Relaxed structures from a DFT study of these cases:
- interstitial Cl in IrAl (Pm-3m)
- a neutral Al vacancy in IrAl (Pm-3m)
- Cl trapped at a vacancy of Al in IrAl (Pm-3m)
- a neutral Ir vacancy in IrAl (Pm-3m)
- Cl trapped at a vacancy of Ir in IrAl (Pm-3m)
- Cl migration by the interstitial mechanism in IrAl (Pm-3m)

They can include metastable forms, forms that only their symmetry keeps from distorting, and reference structures, such as a clean host or a free molecule. Many lattices were held, and may come from another functional. Learned potentials proposed many of the starting structures, and made any amorphous part.

A supercell (54 Al, 1 Cl and 54 Ir atoms), relaxed in r2SCAN:
109
Lattice="8.9813 0 8.9813 0 8.9813 8.9813 -8.9813 0 8.9813" pbc="T T T"
Al -1.509 1.496 4.505
Al 1.51 1.496 4.509
Ir 0.005 0.001 5.988
Ir 2.985 0.005 5.973
Ir 5.965 0.004 5.97
Ir -2.976 2.998 5.989
Ir 0.005 2.992 5.989
Ir 2.985 2.988 5.973
Ir 0.009 5.984 5.993
Al -4.421 1.496 7.516
Al -1.473 1.496 7.497
Al 1.496 1.496 7.485
Al 4.458 1.496 7.474
Al -1.476 4.497 7.488
Al 1.501 4.479 7.491
Ir 0.024 0.002 8.982
Ir 2.969 0.032 8.982
Ir 5.898 0.013 8.982
Cl -6.73 1.493 8.982
Ir -2.894 3.012 8.982
Ir 0.024 2.991 8.982
Ir 2.969 2.96 8.982
Ir 5.899 2.98 8.982
Ir 3.02 5.852 8.982
Ir -0.002 5.97 8.982
Al -4.421 1.496 10.448
Al 1.483 7.487 10.423
Al -1.473 1.496 10.466
Al 1.496 1.496 10.479
Al 4.459 1.496 10.489
Al 7.412 1.497 10.483
Al -1.476 4.497 10.475
Al 1.501 4.479 10.473
Al 4.477 4.457 10.485
Al -4.392 4.591 10.547
Al -1.522 7.485 10.472
Al -7.718 1.497 10.818
Ir -5.968 3.019 11.943
Ir 0.005 0.001 11.975
Ir 2.985 0.005 11.99
Ir 5.965 0.004 11.994
Ir -2.976 2.998 11.975
Ir 0.005 2.992 11.975
Ir 2.985 2.988 11.99
Ir 5.965 2.989 11.994
Ir 8.92 3.046 12.019
Ir -2.978 6.016 11.99
Ir 0.009 5.983 11.971
Ir 2.991 5.97 11.981
Ir 6.004 5.957 11.991
Ir -0.062 8.929 12.018
Al -4.51 1.496 13.443
Al -1.502 4.505 13.441
Al -1.509 1.496 13.458
Al 1.51 1.496 13.454
Al 4.472 1.496 13.502
Al -7.477 4.492 13.464
Al -4.5 4.49 13.467
Al 1.504 4.492 13.481
Al 4.482 4.49 13.478
Al 7.48 4.505 13.504
Al -4.5 7.484 13.478
Al -1.501 7.469 13.503
Al 1.504 7.482 13.463
Al 4.482 7.484 13.467
Ir -0.062 3.045 14.926
Ir -3.016 2.989 14.951
Ir 3.014 3.018 15.002
Ir -5.991 5.97 14.964
Ir -2.977 5.957 14.954
Ir 0.009 5.991 14.973
Ir 2.991 6.004 14.964
Ir 6.003 6.017 14.954
Ir -5.967 8.955 15.002
Ir -2.976 8.976 14.97
Al 1.263 1.497 16.127
Al 4.59 4.591 16.398
Al -4.39 7.382 16.397
Al -1.569 1.496 16.462
Al -4.505 4.457 16.46
Al -1.521 4.489 16.472
Al 1.483 4.488 16.52
Al -7.498 7.487 16.522
Al -1.475 7.477 16.469
Al 1.501 7.495 16.472
Al 4.476 7.516 16.46
Al 7.459 7.485 16.472
Ir -0.179 3.008 17.963
Ir 3.258 3.415 17.963
Ir -2.976 5.949 17.963
Ir -0.002 6.004 17.963
Ir 6.005 6.025 17.963
Ir 3.02 6.121 17.963
Ir -5.718 8.557 17.963
Ir -2.892 8.962 17.963
Ir 8.8 8.967 17.963
Al 1.483 4.488 19.406
Al -1.521 4.489 19.454
Al -4.39 7.382 19.529
Al -1.475 7.477 19.457
Al 1.501 7.495 19.454
Al 4.476 7.516 19.466
Ir -5.967 8.955 20.924
Ir 0.009 5.991 20.953
Ir 2.991 6.004 20.962
Ir -2.976 8.976 20.956
Al -1.501 7.469 22.423
Al 1.504 7.483 22.463
Ir -0.062 8.929 23.908

A supercell (53 Al and 54 Ir atoms), relaxed in r2SCAN:
107
Lattice="8.9813 0 8.9813 0 8.9813 8.9813 -8.9813 0 8.9813" pbc="T T T"
Al -1.433 1.498 4.491
Ir -3.002 0.004 5.984
Ir -0.006 2.999 5.992
Al 1.495 1.498 7.42
Al -4.491 1.497 7.486
Al -1.485 1.498 7.473
Al 4.478 1.498 7.473
Al -1.481 4.475 7.469
Al 1.496 4.478 7.472
Ir -5.992 0.005 8.974
Ir -2.994 0.001 8.982
Ir 0.003 0.004 8.989
Ir 2.989 0.004 8.989
Ir 5.987 0.001 8.982
Ir -2.994 2.994 8.982
Ir 0.003 2.99 8.989
Ir 2.989 2.99 8.989
Ir 5.987 2.994 8.982
Ir -2.995 5.988 8.982
Ir 0 5.988 8.982
Ir 2.993 5.988 8.981
Al -7.486 1.497 10.544
Al -4.503 1.496 10.49
Al -1.498 1.497 10.478
Al 1.496 1.497 10.476
Al 4.49 1.497 10.478
Al 7.495 1.497 10.491
Al -4.507 4.475 10.495
Al -1.497 4.491 10.478
Al 1.497 4.492 10.478
Al 4.49 4.491 10.478
Al -1.481 7.502 10.495
Al 1.497 7.497 10.49
Ir -2.987 0.004 11.98
Ir 0.001 0.002 11.977
Ir 2.991 0.002 11.978
Ir 5.98 0.004 11.98
Ir -5.983 2.999 11.971
Ir -2.985 2.991 11.98
Ir 0.002 2.992 11.977
Ir 2.991 2.992 11.977
Ir 5.979 2.99 11.98
Ir 8.975 2.998 11.972
Ir -2.994 5.988 11.977
Ir 0.003 5.98 11.979
Ir 2.99 5.98 11.979
Ir 5.986 5.988 11.976
Ir -0.005 8.977 11.971
Al -4.556 1.496 13.473
Al -1.5 1.497 13.473
Al 1.497 1.497 13.473
Al 4.493 1.497 13.473
Al -7.485 4.426 13.473
Al -4.503 4.479 13.473
Al -1.497 4.492 13.473
Al 1.497 4.494 13.473
Al 4.49 4.491 13.472
Al 7.496 4.479 13.472
Al -4.491 7.485 13.473
Al -1.484 7.498 13.473
Al 1.495 7.549 13.471
Al 4.477 7.497 13.472
Ir -2.987 0.004 14.965
Ir 0.001 0.003 14.968
Ir 2.991 0.002 14.968
Ir -5.983 3 14.973
Ir -2.986 2.991 14.966
Ir 0.001 2.992 14.968
Ir 2.991 2.992 14.969
Ir 5.979 2.991 14.966
Ir -5.992 5.996 14.965
Ir -2.994 5.988 14.969
Ir 0.003 5.981 14.965
Ir 2.989 5.981 14.965
Ir 5.986 5.989 14.969
Ir -0.006 8.978 14.974
Ir 2.998 8.977 14.975
Al -4.508 4.475 16.45
Al -1.481 7.502 16.45
Al 4.473 7.501 16.45
Al -1.498 1.497 16.467
Al 1.496 1.497 16.469
Al -1.497 4.492 16.467
Al 1.496 4.492 16.467
Al 4.49 4.491 16.467
Al -7.485 7.484 16.467
Al -4.491 7.485 16.467
Al 1.496 7.498 16.453
Al 7.484 7.485 16.467
Ir 0.003 0.004 17.956
Ir 0.004 2.99 17.956
Ir 2.989 2.99 17.957
Ir -2.994 5.988 17.963
Ir 0 5.988 17.963
Ir 2.992 5.988 17.963
Al -1.481 4.475 19.477
Al 1.496 4.479 19.473
Al -4.508 7.501 19.476
Al -1.497 7.484 19.46
Al 1.496 7.484 19.46
Al 4.49 7.485 19.46
Ir 0.003 5.995 20.961
Ir 2.99 5.995 20.961
Ir -5.984 8.977 20.953
Al -1.498 7.485 22.454
Al 1.496 7.482 22.454
Ir 0.003 5.995 23.947

A supercell (53 Al, 1 Cl and 54 Ir atoms), relaxed in r2SCAN:
108
Lattice="8.9813 0 8.9813 0 8.9813 8.9813 -8.9813 0 8.9813" pbc="T T T"
Al -1.472 1.497 4.492
Cl 1.497 1.495 4.492
Ir -3.02 0.004 5.985
Ir -0.069 3.065 6.069
Al -4.495 1.497 7.479
Al -1.496 1.497 7.486
Al 1.497 1.497 7.471
Al 4.489 1.497 7.485
Al -1.501 4.495 7.489
Al 1.497 4.491 7.487
Ir -5.99 0.002 8.951
Ir -2.994 0.001 8.982
Ir 0.002 0.002 9.013
Ir 2.992 0.002 9.013
Ir 5.987 0.001 8.982
Ir -2.994 2.993 8.982
Ir 0.002 2.992 9.013
Ir 2.992 2.992 9.013
Ir 5.987 2.993 8.982
Ir -2.994 5.988 8.982
Ir 0.001 5.988 8.982
Ir 2.993 5.988 8.982
Al -7.484 1.497 10.492
Al -4.492 1.497 10.479
Al -1.493 1.497 10.484
Al 1.497 1.497 10.486
Al 4.487 1.497 10.484
Al 7.486 1.497 10.478
Al -4.487 4.495 10.475
Al -1.494 4.487 10.484
Al 1.497 4.487 10.484
Al 4.488 4.487 10.484
Al -1.501 7.481 10.475
Al 1.497 7.485 10.478
Ir -5.92 3.065 11.895
Ir -0.069 8.912 11.895
Ir -2.968 0.004 11.979
Ir 0.005 0.006 11.982
Ir 2.988 0.006 11.982
Ir 5.962 0.004 11.979
Ir -2.969 2.99 11.979
Ir 0.005 2.988 11.982
Ir 2.988 2.988 11.982
Ir 5.962 2.99 11.979
Ir -2.994 5.988 11.978
Ir 0.004 5.962 11.979
Ir 2.99 5.961 11.979
Ir 5.987 5.987 11.978
Al -4.516 1.497 13.473
Al -1.491 1.497 13.473
Al 1.497 1.497 13.473
Al 4.484 1.497 13.473
Al -7.484 4.467 13.473
Al -4.497 4.484 13.472
Al -1.493 4.487 13.473
Al 1.497 4.484 13.473
Al 4.487 4.487 13.473
Al 7.491 4.484 13.473
Al -4.495 7.489 13.473
Al -1.491 7.491 13.473
Al 1.497 7.508 13.473
Al 4.484 7.49 13.473
Ir -2.968 0.004 14.966
Ir 0.005 0.006 14.963
Ir 2.988 0.006 14.963
Ir -2.968 2.99 14.966
Ir 0.005 2.988 14.963
Ir 2.988 2.988 14.963
Ir 5.962 2.99 14.966
Ir -5.991 6.014 14.966
Ir -2.994 5.988 14.967
Ir 0.003 5.961 14.966
Ir 2.99 5.961 14.966
Ir 5.988 5.987 14.967
Ir -5.919 3.066 15.051
Ir -0.07 8.911 15.05
Ir 3.064 8.91 15.05
Al -1.493 1.497 16.461
Al 1.497 1.497 16.458
Al -4.486 4.495 16.471
Al -1.494 4.487 16.461
Al 1.497 4.487 16.461
Al 4.488 4.487 16.461
Al -7.485 7.489 16.461
Al -4.494 7.488 16.461
Al -1.502 7.48 16.47
Al 1.497 7.485 16.467
Al 4.495 7.48 16.471
Al 7.487 7.488 16.461
Ir 0.002 0.002 17.932
Ir 0.002 2.992 17.932
Ir 2.992 2.992 17.932
Ir -2.994 5.988 17.963
Ir 0.001 5.988 17.963
Ir 2.993 5.988 17.963
Al -1.501 4.495 19.456
Al 1.497 4.491 19.458
Al -4.487 7.48 19.456
Al -1.494 7.488 19.465
Al 1.497 7.489 19.465
Al 4.488 7.488 19.465
Ir -0.068 3.064 20.876
Ir -5.918 8.911 20.876
Ir 0.003 6.014 20.96
Ir 2.99 6.014 20.96
Al -1.493 7.489 22.454
Al 1.497 7.491 22.454
Ir 0.003 6.014 23.947

A supercell (54 Al and 53 Ir atoms), relaxed in r2SCAN:
107
Lattice="8.9813 0 8.9813 0 8.9813 8.9813 -8.9813 0 8.9813" pbc="T T T"
Ir -2.992 0.001 2.993
Ir 0 0.001 3.018
Ir 2.992 0.001 2.993
Ir 0 2.993 2.993
Al -1.494 1.495 4.486
Al 1.494 1.495 4.486
Ir -5.989 0.001 5.989
Ir -2.993 0.001 5.988
Ir 0 0.001 6.004
Ir 2.994 0.001 5.988
Ir 5.99 0.001 5.989
Ir -2.993 2.994 5.989
Ir 0 2.994 5.988
Ir 2.993 2.994 5.989
Ir 0 5.99 5.989
Al -4.497 1.495 7.487
Al -1.493 1.494 7.487
Al 1.494 1.494 7.488
Al 4.497 1.495 7.487
Al -1.494 4.497 7.487
Al 1.494 4.497 7.487
Ir -5.965 0.001 8.982
Ir -2.977 0.001 8.982
Ir 0 0.001 8.982
Ir 2.977 0.001 8.982
Ir 5.966 0.001 8.982
Ir -5.99 2.992 8.982
Ir -2.994 2.995 8.982
Ir 0 2.978 8.982
Ir 2.994 2.995 8.982
Ir 5.99 2.992 8.982
Ir -2.991 5.991 8.982
Ir 0 5.966 8.982
Ir 2.992 5.991 8.982
Al -7.565 1.417 10.399
Al 7.565 1.417 10.399
Al -1.416 7.566 10.399
Al 1.416 7.566 10.399
Al -4.497 1.495 10.476
Al -1.493 1.494 10.476
Al 1.493 1.494 10.476
Al 4.497 1.495 10.476
Al -4.49 4.492 10.477
Al -1.493 4.498 10.476
Al 1.494 4.497 10.476
Al 4.491 4.492 10.476
Ir -2.993 0.001 11.975
Ir 0 0.001 11.959
Ir 2.994 0.001 11.975
Ir -5.995 2.987 11.968
Ir -2.992 2.994 11.974
Ir 0 2.994 11.975
Ir 2.993 2.994 11.974
Ir 5.996 2.987 11.968
Ir -2.986 5.996 11.968
Ir 0 5.99 11.974
Ir 2.986 5.996 11.968
Al -4.49 1.495 13.472
Al -1.494 1.495 13.478
Al 1.494 1.495 13.478
Al 4.491 1.495 13.472
Al -7.487 4.492 13.472
Al -4.49 4.492 13.472
Al -1.494 4.492 13.472
Al 1.494 4.492 13.472
Al 4.491 4.492 13.472
Al 7.488 4.492 13.472
Al -4.49 7.488 13.472
Al -1.494 7.488 13.467
Al 1.494 7.488 13.467
Al 4.491 7.488 13.472
Ir 0 0.001 14.945
Ir -2.986 2.987 14.977
Ir 0 2.993 14.97
Ir 2.986 2.987 14.977
Ir -5.995 5.996 14.977
Ir -2.992 5.989 14.97
Ir 0 5.989 14.97
Ir 2.993 5.989 14.971
Ir 5.996 5.996 14.977
Al -1.416 1.417 16.545
Al 1.416 1.417 16.545
Al -4.49 4.492 16.468
Al -1.493 4.485 16.468
Al 1.494 4.486 16.468
Al 4.491 4.492 16.468
Al -4.497 7.488 16.468
Al -1.493 7.489 16.469
Al 1.494 7.489 16.469
Al 4.497 7.488 16.468
Al -7.565 7.566 16.545
Al 7.565 7.566 16.545
Ir 0 3.017 17.963
Ir -2.994 5.988 17.963
Ir 0 6.005 17.963
Ir 2.994 5.988 17.963
Al -1.493 4.486 19.458
Al 1.494 4.486 19.458
Al -4.497 7.488 19.458
Al -1.493 7.489 19.457
Al 1.494 7.489 19.457
Al 4.497 7.488 19.458
Ir -2.992 5.989 20.955
Ir 0 5.989 20.956
Ir 2.993 5.989 20.955
Al -1.494 7.488 22.459
Al 1.494 7.488 22.459

A supercell (54 Al, 1 Cl and 53 Ir atoms), relaxed in r2SCAN:
108
Lattice="8.9813 0 8.9813 0 8.9813 8.9813 -8.9813 0 8.9813" pbc="T T T"
Ir -2.994 0.001 2.999
Ir 2.984 0.002 2.99
Ir -0.033 0.005 3.079
Al -1.497 1.495 4.504
Al 1.489 1.487 4.505
Ir -2.996 0.001 5.991
Ir 0.004 0 6.037
Ir 2.999 0 5.992
Ir -2.993 2.993 5.989
Ir 0 2.992 5.989
Ir 2.994 2.992 5.991
Al -4.488 1.507 7.474
Al -1.494 1.491 7.491
Al 1.497 1.49 7.492
Al 4.5 1.491 7.489
Al -1.496 4.479 7.489
Al 1.487 4.477 7.495
Ir -5.855 0.007 8.979
Ir -2.971 0 8.982
Ir 2.985 0 8.982
Ir 5.977 0.001 8.982
Ir 0.003 2.942 8.981
Ir -2.998 2.992 8.982
Ir 3 2.989 8.981
Ir -0.033 5.899 8.979
Ir -2.996 5.985 8.981
Ir 2.985 5.991 8.981
Al 7.535 1.453 10.432
Al -1.449 7.53 10.434
Al -4.488 1.506 10.488
Al -1.494 1.491 10.473
Al 1.497 1.49 10.472
Al 4.5 1.492 10.474
Al -4.488 4.497 10.473
Al -1.496 4.479 10.474
Al 1.486 4.477 10.467
Al 4.493 4.485 10.474
Al -7.495 1.574 10.551
Al 1.489 7.407 10.554
Ir 0.003 0 11.928
Ir -2.996 0.001 11.973
Ir 2.999 0 11.971
Ir -5.98 3.012 11.993
Ir -2.993 2.993 11.974
Ir -0.001 2.992 11.973
Ir 2.994 2.992 11.972
Ir 5.992 2.99 11.971
Ir 8.97 3.009 11.99
Ir -2.99 5.993 11.971
Ir -0.013 5.976 11.989
Ir 3.002 5.971 11.992
Al -4.488 1.492 13.478
Al -1.497 1.495 13.46
Al 1.489 1.488 13.458
Al 4.492 1.492 13.467
Al -7.494 4.492 13.473
Al -4.474 4.491 13.473
Al -1.502 4.492 13.472
Al 1.487 4.492 13.472
Al 4.506 4.491 13.472
Al 7.48 4.492 13.472
Al -4.489 7.492 13.467
Al -1.496 7.489 13.484
Al 1.487 7.496 13.485
Al 4.493 7.491 13.477
Ir -0.031 0.005 14.886
Ir -2.993 0.001 14.965
Ir 2.984 0.001 14.972
Ir -2.989 2.99 14.974
Ir -0.012 3.009 14.954
Ir 3.001 3.011 14.953
Ir -5.98 5.972 14.952
Ir -2.993 5.99 14.971
Ir -0.001 5.991 14.971
Ir 2.995 5.991 14.972
Ir 5.991 5.993 14.973
Ir 8.969 5.976 14.955
Al 1.485 1.571 16.394
Al -7.494 7.41 16.391
Al -1.446 1.452 16.512
Al -4.488 4.485 16.471
Al -1.495 4.502 16.47
Al 1.487 4.506 16.475
Al 4.493 4.497 16.471
Al -4.489 7.477 16.457
Al -1.494 7.49 16.472
Al 1.496 7.492 16.473
Al 4.5 7.491 16.471
Al 7.533 7.53 16.511
Ir -2.994 2.997 17.963
Ir 2.985 2.993 17.963
Ir -0.028 3.075 17.962
Ir -2.997 5.99 17.963
Ir 0.003 6.035 17.963
Ir 2.999 5.993 17.963
Cl -8.313 8.96 17.971
Ir -0.002 8.98 17.964
Al -1.495 4.502 19.456
Al 1.487 4.506 19.45
Al -4.489 7.477 19.469
Al -1.495 7.49 19.454
Al 1.496 7.492 19.453
Al 4.5 7.491 19.455
Ir -2.993 5.99 20.955
Ir -0.001 5.99 20.955
Ir 2.995 5.991 20.954
Al -1.496 7.488 22.442
Al 1.488 7.496 22.44
